Relaxed surfaces of AsFrK2 (Fm-3m)

Miller indices refer to the conventional cell with roughly a = 8.3 Å. A slab's termination, or an adsorbate's site, needn't be the most stable one. Unless it was free, the lattice is the bulk crystal's, which may come from another functional.

A (100) slab (8 As, 8 Fr and 16 K atoms), relaxed in PBEsol with the first 12 atoms held:
32
Lattice="8.2973 0 0 0 8.2973 0 0 0 33.2946" pbc="T T F"
Fr 0 0 14.573
As 4.149 0 14.573
As 0 4.149 14.573
Fr 4.149 4.149 14.573
K 2.074 2.074 16.647
K 6.223 2.074 16.647
K 2.074 6.223 16.647
K 6.223 6.223 16.647
As 0 0 18.722
Fr 4.149 0 18.722
Fr 0 4.149 18.722
As 4.149 4.149 18.722
K 2.074 2.074 8.842
K 2.074 6.223 8.842
Fr 5.446 0 8.943
Fr 7 4.149 8.943
As 0.113 0 10.458
As 4.035 4.149 10.458
K 6.223 2.074 12.341
K 6.223 6.223 12.341
K 2.074 2.074 12.379
K 2.074 6.223 12.379
K 6.223 2.074 20.916
K 6.223 6.223 20.916
K 2.074 2.074 20.954
K 2.074 6.223 20.954
As 4.262 0 22.837
As 8.184 4.149 22.837
Fr 1.297 0 24.352
Fr 2.851 4.149 24.352
K 6.223 2.074 24.452
K 6.223 6.223 24.452

A (100) slab (4 As, 4 Fr and 8 K atoms), relaxed in PBEsol with the first 8 atoms held:
16
Lattice="5.8671 0 0 0 5.8671 0 0 0 31.2202" pbc="T T F"
K 2.934 0 12.499
K 0 2.934 12.499
As 0 0 14.573
Fr 2.934 2.934 14.573
K 2.934 0 16.647
K 0 2.934 16.647
Fr 0 0 18.722
As 2.934 2.934 18.722
K 2.934 0 8.131
K 0 2.934 8.131
As 2.934 2.934 10.282
Fr 0 0 10.568
K 2.934 0 20.982
K 0 2.934 20.982
As 0 0 22.511
Fr 2.934 2.934 23.794

A (331) slab (14 As, 14 Fr and 28 K atoms), relaxed in PBEsol with the first 22 atoms held:
56
Lattice="11.7341 0 0 2.9335 12.787 0 0 0 30.0247" pbc="T T F"
K 2.934 11.441 12.633
K 8.801 11.441 12.633
As 5.867 9.422 13.109
As 11.734 9.422 13.109
K 2.934 7.403 13.585
K 8.801 7.403 13.585
Fr 5.867 5.384 14.061
Fr 11.734 5.384 14.061
K 2.934 3.365 14.536
K 8.801 3.365 14.536
As 5.867 1.346 15.012
As 11.734 1.346 15.012
K 5.867 12.114 15.488
K 11.734 12.114 15.488
Fr 2.934 10.095 15.964
Fr 8.801 10.095 15.964
K 5.867 8.076 16.44
K 11.734 8.076 16.44
As 2.934 6.057 16.916
As 8.801 6.057 16.916
K 5.867 4.038 17.392
K 11.734 4.038 17.392
K 5.816 12.099 7.843
K 11.612 12.458 7.904
Fr 6.466 3.694 8.4
K 10.421 3.295 8.818
K 2.64 2.782 8.993
As 5.714 0.259 9.339
As 11.761 0.301 9.349
Fr 8.841 9.273 9.843
Fr 2.589 9.426 9.758
K 11.759 6.595 10.778
K 5.713 6.841 10.844
As 8.735 4.783 11.27
As 2.941 4.84 11.429
Fr 8.756 0.578 11.613
Fr 2.927 0.136 11.657
K 5.695 2.635 11.833
K 11.889 2.597 11.91
K 5.712 0.095 18.115
K 0.172 0.057 18.192
Fr 8.845 2.114 18.412
Fr 2.94 2.556 18.368
As 5.859 10.639 18.596
As 11.8 10.696 18.755
K 3.087 8.638 19.18
K 8.776 8.884 19.247
Fr 11.694 6.206 20.182
Fr 6.212 6.053 20.267
As 5.84 2.391 20.675
As 11.888 2.433 20.685
K 6.16 12.697 21.032
K 10.114 12.184 21.206
Fr 14.068 11.785 21.625
K 8.923 3.021 22.121
K 2.984 3.38 22.182

A (111) slab (6 As, 6 Fr and 12 K atoms), relaxed in PBEsol with the first 10 atoms held:
24
Lattice="5.8671 0 0 0 10.1621 0 0 0 31.0713" pbc="T T F"
Fr 2.934 1.694 13.14
Fr 0 6.775 13.14
K 0 0 14.338
K 2.934 5.081 14.338
As 0 3.387 15.536
As 2.934 8.468 15.536
K 2.934 1.694 16.733
K 0 6.775 16.733
Fr 0 0 17.931
Fr 2.934 5.081 17.931
Fr 0 3.803 8.543
K 0 7.569 9.33
K 2.934 1.296 9.543
As 2.934 5.015 10.719
As 0 0.2 10.913
K 2.934 8.407 11.654
K 0 3.406 12.037
K 0 3.368 19.034
K 2.934 8.53 19.418
As 0 6.574 20.159
As 2.934 1.76 20.352
K 2.934 5.478 21.529
K 0 9.368 21.741
Fr 0 2.972 22.528

A (210) slab (14 As, 14 Fr and 28 K atoms), relaxed in PBEsol with the first 20 atoms held:
56
Lattice="10.1621 0 0 -3.3874 15.1487 0 0 0 29.6873" pbc="T T F"
Fr 3.387 3.03 12.988
As 5.081 6.817 12.988
Fr 6.775 10.604 12.988
As -1.694 14.391 12.988
K 0 2.272 13.916
K 1.694 6.059 13.916
K 3.387 9.847 13.916
K 5.081 13.634 13.916
As 6.775 1.515 14.844
Fr 8.468 5.302 14.844
As 0 9.089 14.844
Fr 1.694 12.876 14.844
K 3.387 0.757 15.771
K 5.081 4.545 15.771
K 6.775 8.332 15.771
K -1.694 12.119 15.771
Fr 0 0 16.699
As 1.694 3.787 16.699
Fr 3.387 7.574 16.699
As 5.081 11.362 16.699
Fr -1.356 11.341 6.746
Fr 2.423 14.083 8.358
K -0.822 6.999 8.483
K 8.244 2.67 8.98
K 2.406 4.249 9.163
As -1.931 9.824 9.631
As 5.046 2.3 9.66
Fr 5.8 5.957 9.663
K 5.003 9.831 9.653
K 2.181 0.798 10.222
K 6.435 13.199 10.465
As -0.252 4.792 10.959
Fr 1.568 8.57 11.097
As 3.417 12.107 11.37
K -0.01 11.893 11.498
K 5.647 0.056 12.033
K 8.305 7.558 12.083
K 6.957 3.494 12.165
K 3.206 14.685 17.522
K 1.857 10.62 17.604
K 7.902 2.974 17.654
K 0.01 6.286 18.189
As 6.745 6.072 18.318
Fr -1.568 9.608 18.591
As 0.252 13.387 18.728
K 3.728 4.979 19.222
K 1.206 2.232 19.465
As 8.503 0.729 20.027
K 5.159 8.347 20.035
Fr 4.362 12.221 20.025
As 1.931 8.355 20.056
K -2.406 13.929 20.524
K 5.306 0.36 20.708
K 0.822 11.179 21.204
Fr 7.739 4.095 21.329
Fr 1.356 6.837 22.941
